Relaxed crystal structures

Sc2CoIr (Fm-3m), relaxed in r2SCAN:
{"group": "Fm-3m", "cell": {"a": 6.37}, "sites": [["Sc", "8c", 0.25, 0.25, 0.25], ["Co", "4a", 0, 0, 0], ["Ir", "4b", 0.5, 0.5, 0.5]]}
